Relaxed structures from a DFT study of interstitial H near the interface of amorphous HfO2 on amorphous In3GaZn2O8

They can include metastable forms and reference structures, such as a clean host or a free molecule. Learned potentials proposed many of the starting structures, and made any amorphous part.

A periodic cell (Ga10HHf40In30O160Zn20, net moment 1 μB), relaxed in r2SCAN:
261
Lattice="11 0 0 0 11 0 0 0 26.6804" pbc="T T T"
O 4.348 5.719 0.323
In 1.727 9.245 0.284
O 5.067 10.986 0.509
Ga 0.836 4.069 0.747
O 3.481 8.245 0.72
O 10.501 5.374 0.902
In 9.623 1.821 0.953
Zn 5.05 1.859 1.072
O 0.418 7.755 1.123
O 6.989 5.288 1.429
Zn 6.905 7.385 1.43
O 7.422 9.634 1.476
O 8.857 7.327 1.578
In 9.623 9.373 1.805
O 0.565 2.6 1.909
O 0.707 10.181 1.925
In 1.851 0.939 2.042
O 1.936 5.028 1.999
In 4.845 9.494 1.967
In 3.658 6.482 2.103
Zn 7.223 0.391 2.28
In 8.875 5.251 2.327
O 3.553 2.152 2.404
Ga 0.737 6.441 2.419
O 9.239 0.39 2.479
O 6.399 2.245 2.502
Zn 5.921 4.099 2.469
O 9.123 3.185 2.751
O 5.382 7.595 2.761
O 3.125 10.395 2.967
Zn 3.01 3.777 3.32
O 2.128 7.316 3.308
O 4.582 5.002 3.475
O 5.784 10.685 3.54
O 10.512 5.874 3.671
Zn 4.269 0.873 3.804
In 1.557 9.22 3.772
Zn 7.743 2.397 3.94
O 10.274 9.06 3.904
In 10.96 3.399 3.979
O 7.883 5.607 4.224
O 0.69 1.28 4.251
In 9.963 0.105 4.528
In 5.749 6.558 4.661
In 9.236 7.354 4.68
O 1.839 3.863 4.841
O 8.009 0.657 4.925
O 7.267 8.052 4.93
In 6.629 9.915 5.319
O 3.508 1.382 5.45
O 7.024 3.062 5.641
O 9.764 3.639 5.661
Ga 8.062 4.622 5.829
O 3.85 6.872 5.767
O 1.856 9.171 5.844
In 1.531 1.329 6.222
In 2.585 5.232 6.231
O 6.282 5.432 6.333
O 4.738 9.695 6.376
O 10.686 0.096 6.55
O 9.887 7.965 6.56
Ga 3.381 8.424 6.621
Ga 4.239 0.424 6.847
Zn 5.454 3.547 6.821
In 7.627 1.422 6.911
Zn 0.288 9.225 6.987
O 7.464 10.354 7.197
O 5.562 1.551 7.42
O 8.763 5.332 7.441
O 3.783 4.154 7.5
O 0.968 5.519 7.469
In 10.498 3.991 7.698
O 2.704 0.375 7.837
Ga 9.11 7.078 7.921
O 0.8 2.307 7.977
O 9.024 2.315 8.106
Zn 6.408 6.011 8.114
O 2.936 8.09 8.443
In 10.302 0.61 8.613
O 7.501 7.57 8.731
O 6.33 4.046 8.822
O 0.506 9.768 8.905
Zn 1.364 6.67 8.976
In 6.992 9.7 9.066
O 10.361 7 9.279
Zn 5.364 1.298 9.405
Zn 2.035 2.09 9.44
In 2.624 9.977 9.448
In 4.319 4.421 9.535
O 4.886 10.375 9.617
O 5.272 6.404 9.699
O 9.052 10.015 9.717
O 7.229 1.161 9.775
In 7.973 3.28 9.783
O 3.941 2.423 9.919
O 9.93 4.208 9.88
O 2.645 5.6 10.182
Ga 10.514 8.775 10.276
O 10.266 1.3 10.595
In 3.672 7.374 10.594
O 2.216 0.518 10.754
Ga 9.764 5.911 10.792
O 1.279 7.864 10.753
In 6.937 7.086 10.916
O 6.609 9.116 11.126
O 1.555 2.99 11.232
In 8.463 0.426 11.278
O 7.965 5.318 11.274
O 9.14 7.679 11.318
O 3.46 9.142 11.611
Ga 5.093 10.101 11.598
Zn 0.662 0.417 11.847
In 10.511 3.099 11.791
O 8.315 2.63 11.9
In 3.523 1.909 11.962
O 4.022 4.037 12.1
In 2.03 4.83 12.077
O 10.814 9.674 12.065
O 10.849 5.27 12.194
O 5.403 0.86 12.268
O 5.257 6.78 12.425
H 7.65 3.028 12.497
In 1.388 8.351 12.797
In 9.134 8.718 13.122
O 8.048 10.56 13.087
O 10.765 1.503 13.212
Ga 5.001 5.105 13.176
Zn 8.021 5.314 13.247
O 2.216 6.451 13.471
O 2.615 0.962 13.599
O 6.515 4.18 13.689
O 5.231 9.778 13.662
O 1.214 3.872 13.95
O 7.72 7.316 13.914
Zn 5.847 7.932 13.934
O 10.693 7.569 13.956
Hf 6.354 0.376 14.23
O 9.363 4.599 14.41
Hf 0.158 5.65 14.423
Zn 3.413 10.339 14.364
Hf 1.204 2.009 14.718
O 2.289 8.751 14.705
Zn 9.796 0.697 14.777
O 4.381 5.307 14.938
O 5.258 1.965 15.047
O 8.066 0.433 15.413
Hf 3.151 6.951 15.387
O 0.499 10.916 15.388
O 10.471 2.392 15.744
Hf 5.886 3.92 15.71
Zn 8.401 6.794 15.661
O 4.934 7.949 15.66
O 1.585 5.808 15.994
O 5.803 10.762 16.146
O 2.504 2.436 16.221
O 7.546 2.832 16.345
O 10.091 6.002 16.28
O 3.118 10.773 16.3
Hf 9.317 3.897 16.416
O 7.004 5.482 16.35
Hf 1.399 9.741 16.687
Hf 4.357 1.274 16.816
O 7.676 8.027 16.982
Hf 5.809 8.952 17.191
Hf 7.811 0.964 17.337
O 4.765 3.435 17.302
O 2.534 7.848 17.311
O 10.824 8.323 17.399
O 0.131 4.12 17.631
Hf 0.678 6.461 17.735
O 9.497 10.716 17.664
Hf 2.002 3.347 17.916
O 8.64 4.664 18.198
O 5.954 1.291 18.289
O 9.233 2.09 18.296
Hf 7.087 6.019 18.341
Hf 9.054 8.845 18.341
O 5.335 7.394 18.416
O 4.504 9.9 18.528
O 7.23 10.047 18.508
O 1.308 10.684 18.479
O 3.385 1.934 18.66
O 2.209 5.174 18.77
O 0.908 2.14 19.127
Hf 10.497 0.578 19.249
Hf 5.259 3.015 19.433
O 6 4.836 19.36
Hf 3.62 8.151 19.376
Hf 10.046 3.689 19.453
O 10.685 5.88 19.525
O 8.353 7.205 19.462
O 1.491 7.711 19.731
O 10.021 9.503 20.004
Hf 5.914 10.704 20.035
Hf 2.52 0.685 20.069
O 6.842 2.438 20.49
O 4.53 1.043 20.708
O 9.84 1.948 20.73
O 8.701 4.521 20.724
Hf 1.535 5.775 20.677
O 3.636 6.595 20.675
O 2.733 9.707 20.722
O 5.106 9.043 20.912
O 0.661 0.186 21.008
O 4.307 3.694 21.134
O 0.489 3.998 21.051
Hf 9.298 6.36 21.147
Hf 0.72 9.081 21.198
O 7.351 10.666 21.379
O 2.314 1.932 21.701
O 0.11 6.985 21.891
Hf 7.499 3.475 21.995
Hf 0.337 2.141 22.098
O 8.03 7.621 22.082
Hf 4.415 5.491 22.223
O 6.426 5.195 22.39
Hf 4.16 2.146 22.648
O 2.273 5.636 22.555
Hf 3.923 9.128 22.592
Hf 8.22 9.534 22.665
O 1.977 8.562 22.817
O 10.236 9.402 22.793
O 4.199 0.03 23.105
O 8.876 5.374 23.078
O 6.197 2.349 23.241
O 8.902 2.614 23.28
O 4.825 7.362 23.274
O 4.044 4.046 23.619
O 0.615 0.667 23.731
O 0.449 3.246 23.82
Hf 7.27 6.586 23.807
Hf 1.359 6.872 23.844
O 8.627 10.922 24.25
O 7.29 8.647 24.262
Hf 9.733 4.199 24.547
O 3.221 1.833 24.554
Hf 7.527 1.698 24.684
Hf 10.516 10.241 24.7
O 3.765 9.188 24.847
O 6.138 0.179 24.918
O 10.941 5.901 24.907
O 5.767 5.78 24.996
O 2.812 6.297 25.055
O 0.597 8.497 25.242
Hf 4.128 0.11 25.261
Hf 1.184 1.878 25.285
O 8.05 3.503 25.494
O 8.413 6.253 25.489
Hf 3.867 4.294 25.593
Hf 4.498 7.369 25.593
Hf 7.287 9.882 26.081
O 10.848 0.55 26.209
O 10.604 3.106 26.191
O 9.295 9.138 26.215
O 5.302 3.117 26.329
O 2.173 3.504 26.284
Zn 6.76 4.672 26.309
Hf 10.036 7.102 26.358
O 2.388 0.299 26.504
O 6.057 8.27 26.548
O 7.931 0.949 26.637

A periodic cell (Ga10HHf40In30O160Zn20, net moment 1 μB), relaxed in r2SCAN:
261
Lattice="11 0 0 0 11 0 0 0 26.6804" pbc="T T T"
O 4.329 5.721 0.322
In 1.727 9.25 0.286
O 5.074 10.98 0.507
Ga 0.83 4.073 0.745
O 3.478 8.244 0.723
O 10.493 5.373 0.885
In 9.618 1.819 0.956
Zn 5.056 1.854 1.074
O 0.416 7.754 1.118
O 6.983 5.283 1.427
Zn 6.903 7.38 1.428
O 7.42 9.636 1.477
O 8.854 7.324 1.566
In 9.624 9.367 1.805
O 0.558 2.604 1.897
O 0.708 10.18 1.924
O 1.929 5.024 2.004
In 4.852 9.49 1.973
In 1.843 0.942 2.062
In 3.661 6.477 2.113
Zn 7.227 0.382 2.31
In 8.873 5.251 2.32
O 3.553 2.149 2.4
Ga 0.739 6.446 2.416
O 9.238 0.384 2.477
O 6.393 2.233 2.519
Zn 5.927 4.091 2.479
O 9.116 3.183 2.742
O 5.386 7.588 2.759
O 3.133 10.394 2.961
Zn 3.015 3.772 3.321
O 2.129 7.314 3.307
O 4.585 4.996 3.478
O 5.794 10.671 3.554
O 10.514 5.869 3.661
Zn 4.289 0.872 3.793
In 1.569 9.22 3.772
O 10.284 9.053 3.899
Zn 7.75 2.401 3.954
In 10.964 3.411 3.963
O 0.7 1.279 4.214
O 7.886 5.608 4.219
In 9.971 0.103 4.515
In 5.769 6.56 4.663
In 9.246 7.351 4.685
O 1.848 3.838 4.85
O 8.025 0.663 4.94
O 7.282 8.063 4.914
In 6.653 9.921 5.344
O 3.52 1.363 5.44
O 9.778 3.65 5.645
O 7.043 3.07 5.652
O 3.868 6.87 5.744
Ga 8.074 4.632 5.833
O 1.892 9.166 5.838
In 1.552 1.361 6.179
In 2.605 5.234 6.218
O 6.304 5.455 6.346
O 4.758 9.696 6.384
O 10.735 0.084 6.509
O 9.899 7.971 6.559
Ga 3.413 8.414 6.615
Ga 4.244 0.42 6.849
Zn 5.478 3.564 6.832
In 7.638 1.43 6.939
Zn 0.323 9.204 6.967
O 7.492 10.355 7.221
O 5.57 1.551 7.394
O 8.793 5.344 7.429
O 0.992 5.558 7.444
O 3.795 4.163 7.496
In 10.537 4.009 7.67
O 2.717 0.399 7.858
O 0.839 2.325 7.926
Ga 9.139 7.083 7.931
O 9.066 2.323 8.099
Zn 6.455 6.014 8.142
O 2.986 8.082 8.436
In 10.328 0.59 8.541
O 6.352 4.04 8.79
O 7.54 7.561 8.755
O 0.529 9.756 8.877
Zn 1.399 6.681 8.973
In 7.036 9.672 9.095
Zn 2.115 2.042 9.348
O 10.394 7.018 9.29
Zn 5.416 1.297 9.376
In 2.641 9.949 9.441
In 4.345 4.444 9.526
O 4.915 10.381 9.61
O 7.27 1.171 9.73
O 5.324 6.391 9.749
O 9.077 10.017 9.733
In 8.014 3.326 9.783
O 10.025 4.243 9.813
O 3.995 2.434 9.868
O 2.673 5.629 10.183
Ga 10.521 8.775 10.258
O 10.436 1.22 10.505
In 3.729 7.38 10.625
O 1.33 7.921 10.725
O 2.306 0.497 10.774
Ga 9.778 5.896 10.798
In 6.981 7.044 11.023
O 6.601 9.078 11.137
In 8.547 0.543 11.238
O 1.657 3.002 11.17
O 7.98 5.235 11.198
O 9.141 7.642 11.336
In 10.622 3.041 11.624
O 3.512 9.143 11.647
Ga 5.122 10.121 11.564
Zn 0.716 0.349 11.79
O 8.517 2.661 11.813
In 3.563 1.939 11.883
O 4.049 4.066 12.092
In 2.052 4.845 12.073
O 10.816 9.654 12.059
O 10.874 5.241 12.184
O 5.442 0.874 12.252
O 5.283 6.788 12.475
In 1.39 8.328 12.782
Zn 8.081 4.209 12.936
O 8.052 10.639 13.008
In 9.139 8.754 13.109
O 10.897 1.463 13.163
Ga 4.994 5.127 13.211
O 2.268 6.471 13.44
O 2.848 1.151 13.707
O 5.251 9.833 13.711
O 6.387 4.085 13.781
O 10.705 7.55 13.928
O 1.237 3.899 13.951
O 7.692 7.657 14.043
Zn 5.825 7.976 13.961
Hf 6.437 0.358 14.155
O 9.263 4.609 14.411
Hf 0.08 5.632 14.386
Zn 3.411 10.351 14.365
H 4.192 1.878 14.46
Zn 9.846 0.69 14.717
Hf 1.212 2.05 14.707
O 2.275 8.782 14.682
O 5.038 1.914 14.991
O 4.338 5.321 14.976
O 8.134 0.379 15.372
Hf 3.111 6.973 15.376
O 0.548 10.946 15.376
Zn 8.346 6.747 15.555
O 10.452 2.41 15.685
O 4.885 7.991 15.677
Hf 5.845 3.99 15.768
O 1.527 5.84 15.951
O 5.909 10.876 16.198
O 2.482 2.385 16.269
O 7.463 2.779 16.268
O 10.031 5.971 16.262
O 3.144 10.721 16.311
Hf 9.269 3.869 16.401
O 6.941 5.508 16.366
Hf 1.381 9.741 16.696
Hf 4.335 1.182 16.973
O 7.645 7.972 17.03
Hf 5.81 8.968 17.182
Hf 7.788 0.909 17.295
O 4.749 3.345 17.315
O 2.501 7.857 17.305
O 10.804 8.315 17.378
O 0.099 4.104 17.613
O 9.493 10.704 17.649
Hf 0.636 6.446 17.699
Hf 1.966 3.329 17.933
O 9.203 2.091 18.248
O 8.589 4.654 18.175
Hf 7.084 6.061 18.35
Hf 9.04 8.833 18.331
O 5.973 1.291 18.372
O 5.318 7.455 18.429
O 4.494 9.977 18.498
O 7.233 10.046 18.515
O 1.294 10.691 18.482
O 3.359 1.921 18.714
O 2.178 5.173 18.748
O 0.876 2.139 19.142
Hf 10.47 0.577 19.244
O 5.938 4.877 19.314
Hf 10.002 3.687 19.438
Hf 3.597 8.185 19.379
Hf 5.255 3.042 19.461
O 10.66 5.879 19.506
O 8.35 7.215 19.488
O 1.471 7.725 19.736
O 10.005 9.509 19.995
Hf 5.912 10.73 20.047
Hf 2.492 0.693 20.121
O 6.826 2.502 20.53
O 4.517 1.05 20.745
O 9.802 1.953 20.709
O 8.664 4.535 20.699
Hf 1.513 5.784 20.655
O 3.618 6.613 20.651
O 2.709 9.72 20.729
O 5.074 9.064 20.894
O 0.626 0.195 21.018
O 0.446 4.008 21.046
O 4.266 3.711 21.132
Hf 9.288 6.356 21.152
Hf 0.694 9.084 21.2
O 7.341 10.678 21.392
O 2.284 1.945 21.732
O 0.096 6.99 21.884
Hf 7.507 3.513 22.038
Hf 0.291 2.155 22.104
O 8.029 7.619 22.096
Hf 4.39 5.51 22.212
O 6.4 5.215 22.388
O 2.256 5.646 22.534
Hf 3.907 9.137 22.599
Hf 4.15 2.162 22.658
Hf 8.21 9.535 22.673
O 1.964 8.571 22.817
O 10.224 9.4 22.796
O 4.178 0.038 23.115
O 8.843 5.341 23.068
O 6.193 2.369 23.256
O 8.927 2.603 23.282
O 4.809 7.371 23.265
O 4.035 4.064 23.615
O 0.596 0.677 23.732
O 0.451 3.259 23.82
Hf 7.252 6.592 23.813
Hf 1.352 6.877 23.838
O 7.27 8.653 24.263
O 8.622 10.919 24.251
O 3.223 1.85 24.564
Hf 9.735 4.201 24.555
Hf 7.527 1.694 24.685
Hf 10.51 10.242 24.705
O 6.133 0.185 24.914
O 10.93 5.909 24.891
O 3.757 9.192 24.85
O 5.756 5.787 25.002
O 2.804 6.3 25.043
O 0.591 8.498 25.243
Hf 4.122 0.116 25.265
Hf 1.179 1.88 25.286
O 8.035 3.512 25.475
O 8.411 6.261 25.477
Hf 3.859 4.294 25.591
Hf 4.484 7.373 25.603
Hf 7.275 9.888 26.088
O 10.845 0.547 26.213
O 10.592 3.1 26.186
O 9.285 9.14 26.212
O 5.292 3.122 26.337
O 2.159 3.515 26.277
Zn 6.746 4.666 26.309
Hf 10.031 7.108 26.353
O 2.385 0.304 26.499
O 6.052 8.269 26.55
O 7.927 0.956 26.633

A periodic cell (Ga10HHf40In30O160Zn20, charge -1), relaxed in r2SCAN:
261
Lattice="11 0 0 0 11 0 0 0 26.6804" pbc="T T T"
O 4.342 5.732 0.328
In 1.719 9.245 0.263
O 5.061 0.004 0.506
Ga 0.832 4.08 0.743
O 3.468 8.254 0.722
O 10.5 5.389 0.911
In 9.614 1.833 0.955
Zn 5.072 1.867 1.091
O 0.394 7.783 1.128
O 7.002 5.29 1.427
Zn 6.896 7.375 1.416
O 7.405 9.66 1.479
O 8.842 7.337 1.573
In 9.601 9.386 1.794
O 0.58 2.61 1.911
O 0.691 10.214 1.891
In 1.874 0.953 1.995
O 1.936 5.054 1.974
In 4.862 9.504 1.953
In 3.651 6.502 2.108
Zn 7.22 0.414 2.306
In 8.88 5.261 2.346
O 3.572 2.151 2.42
Ga 0.726 6.453 2.408
O 9.23 0.404 2.482
O 6.435 2.274 2.509
Zn 5.929 4.115 2.473
O 5.381 7.605 2.75
O 9.14 3.195 2.756
O 3.124 10.405 2.921
Zn 3.029 3.792 3.291
O 2.108 7.343 3.289
O 4.595 5.021 3.463
O 5.774 10.707 3.538
O 10.498 5.928 3.665
In 1.519 9.253 3.691
Zn 4.226 0.842 3.849
O 10.249 9.089 3.879
Zn 7.755 2.446 3.985
In 10.995 3.369 3.989
O 7.877 5.622 4.231
O 0.703 1.263 4.253
In 9.942 0.128 4.528
In 5.762 6.593 4.659
In 9.236 7.376 4.683
O 1.854 3.954 4.773
O 8 0.702 4.945
O 7.28 8.109 4.854
In 6.635 9.955 5.324
O 3.507 1.351 5.503
O 9.768 3.633 5.623
O 3.827 6.939 5.649
O 7.032 3.103 5.688
O 1.842 9.357 5.731
Ga 8.07 4.657 5.856
In 1.548 1.148 6.243
In 2.599 5.286 6.204
O 4.74 9.73 6.324
O 6.306 5.531 6.356
O 10.654 0.063 6.519
O 9.909 7.969 6.545
Ga 3.34 8.5 6.497
Ga 4.263 0.427 6.939
Zn 5.49 3.605 6.9
In 7.616 1.442 6.987
Zn 0.338 9.192 6.991
O 7.458 10.369 7.195
O 8.833 5.341 7.413
O 0.958 5.57 7.381
O 5.557 1.595 7.457
O 3.8 4.246 7.492
In 10.579 3.986 7.655
O 2.731 0.309 7.916
O 0.873 2.275 7.927
Ga 9.16 7.074 7.931
O 9.082 2.346 8.084
Zn 6.345 6.125 8.153
O 2.762 8.125 8.197
In 10.341 0.613 8.577
O 7.558 7.596 8.721
O 6.326 4.132 8.785
O 0.493 9.796 8.849
Zn 1.431 6.748 8.918
In 7.032 9.717 9.095
O 10.414 7.046 9.282
Zn 2.175 1.949 9.383
Zn 5.398 1.336 9.497
In 4.285 4.528 9.546
In 2.629 9.759 9.555
O 4.971 10.383 9.582
O 7.285 1.204 9.687
In 7.999 3.394 9.741
O 9.063 10.054 9.727
O 10.032 4.269 9.774
O 5.277 6.55 9.755
O 4.009 2.499 9.997
O 2.521 5.705 10.142
Ga 10.511 8.837 10.268
O 10.461 1.197 10.539
O 2.351 0.449 10.746
O 1.295 8.118 10.715
Ga 9.816 5.928 10.782
In 7.021 7.108 10.961
In 8.541 0.579 11.249
O 1.645 2.978 11.157
O 8.008 5.288 11.162
In 3.8 7.053 11.193
O 6.711 9.152 11.17
O 9.172 7.679 11.345
Ga 5.149 10.08 11.545
In 10.608 3.051 11.559
O 3.584 9.06 11.576
O 8.488 2.712 11.731
O 4.2 4.791 11.739
Zn 0.817 0.387 11.927
In 3.538 1.847 12.042
In 2.091 4.749 12.108
O 10.787 9.732 12.122
O 5.455 0.822 12.228
O 10.886 5.247 12.169
O 5.561 6.889 12.612
In 1.342 8.364 12.793
Zn 8.068 4.217 12.884
In 9.146 8.821 13.118
O 8.096 10.752 13.068
O 10.753 1.557 13.156
Ga 5.101 5.186 13.236
O 2.539 6.595 13.238
H 3.613 3.045 13.323
O 2.347 0.689 13.525
O 5.178 9.844 13.718
O 6.398 4.039 13.762
O 1.198 3.92 13.948
O 10.715 7.496 13.877
Zn 5.918 8.09 14.081
Hf 6.352 0.397 14.211
O 7.779 7.864 14.243
O 9.191 4.613 14.409
Hf 10.989 5.584 14.363
Zn 3.362 10.287 14.372
Zn 9.729 0.722 14.642
Hf 1.163 2.009 14.656
O 2.184 8.726 14.747
O 4.354 5.308 14.952
O 5.214 1.893 15.114
O 8.056 0.427 15.428
Hf 3.129 6.955 15.351
O 0.39 10.917 15.433
Zn 8.323 6.71 15.603
O 10.435 2.422 15.667
Hf 5.805 3.874 15.745
O 4.867 7.969 15.72
O 1.501 5.868 15.864
O 2.448 2.347 16.205
O 5.841 10.735 16.209
O 10.016 5.939 16.267
O 3.086 10.703 16.315
O 7.478 2.804 16.383
Hf 9.254 3.856 16.419
O 6.941 5.437 16.366
Hf 1.321 9.725 16.656
Hf 4.33 1.18 16.847
O 7.621 7.908 17.105
Hf 5.804 8.925 17.234
Hf 7.773 0.911 17.333
O 4.639 3.399 17.328
O 2.498 7.784 17.342
O 10.784 8.27 17.396
O 0.127 4.097 17.604
Hf 0.644 6.402 17.67
O 9.457 10.666 17.691
Hf 2.007 3.296 17.89
O 8.618 4.639 18.215
O 5.927 1.27 18.324
O 9.235 2.067 18.256
Hf 7.068 6.005 18.34
Hf 9.028 8.791 18.36
O 5.283 7.37 18.453
O 1.274 10.648 18.491
O 4.475 9.889 18.556
O 7.213 10.015 18.555
O 3.347 1.871 18.673
O 2.179 5.148 18.741
O 0.884 2.122 19.122
Hf 10.476 0.549 19.236
O 5.961 4.803 19.34
Hf 3.558 8.126 19.33
Hf 5.216 2.991 19.432
Hf 10.041 3.662 19.432
O 10.67 5.851 19.517
O 8.332 7.163 19.51
O 1.453 7.697 19.758
O 9.991 9.464 20.028
Hf 2.491 0.649 20.082
Hf 5.904 10.702 20.062
O 6.804 2.43 20.506
Hf 1.515 5.756 20.649
O 4.502 1.036 20.731
O 9.816 1.924 20.714
O 8.707 4.482 20.739
O 3.603 6.585 20.664
O 2.716 9.681 20.735
O 0.632 0.166 21.015
O 5.115 9.057 20.957
O 4.265 3.686 21.135
O 0.472 3.974 21.052
Hf 9.286 6.33 21.147
Hf 0.695 9.057 21.201
O 7.351 10.687 21.402
O 2.287 1.911 21.712
O 0.088 6.962 21.903
Hf 7.472 3.471 21.992
Hf 0.307 2.127 22.083
O 8.028 7.607 22.1
Hf 4.388 5.488 22.205
O 6.401 5.197 22.379
O 2.251 5.619 22.545
Hf 4.133 2.144 22.643
Hf 3.904 9.125 22.586
Hf 8.204 9.522 22.666
O 1.955 8.549 22.83
O 10.218 9.389 22.812
O 4.176 0.027 23.116
O 8.844 5.357 23.092
O 6.175 2.352 23.256
O 8.886 2.601 23.277
O 4.792 7.353 23.285
O 4.031 4.05 23.622
O 0.601 0.66 23.734
O 0.426 3.236 23.817
Hf 7.25 6.584 23.804
Hf 1.342 6.855 23.827
O 7.26 8.647 24.267
O 8.609 10.914 24.258
Hf 9.72 4.193 24.539
O 3.204 1.836 24.557
Hf 7.516 1.699 24.677
Hf 10.499 10.241 24.699
O 6.125 0.182 24.917
O 10.922 5.896 24.909
O 3.74 9.193 24.863
O 5.753 5.779 25.002
O 2.795 6.294 25.059
O 0.574 8.493 25.246
Hf 4.117 0.116 25.257
Hf 1.167 1.886 25.275
O 8.042 3.503 25.494
O 8.392 6.273 25.495
Hf 3.861 4.303 25.593
Hf 4.48 7.372 25.589
Hf 7.271 9.892 26.08
O 10.832 0.565 26.207
O 10.595 3.121 26.202
O 9.278 9.148 26.222
O 5.291 3.13 26.347
O 2.166 3.504 26.282
Zn 6.754 4.674 26.308
Hf 10.021 7.107 26.356
O 2.377 0.306 26.505
O 7.922 0.96 26.637
O 6.034 8.284 26.561
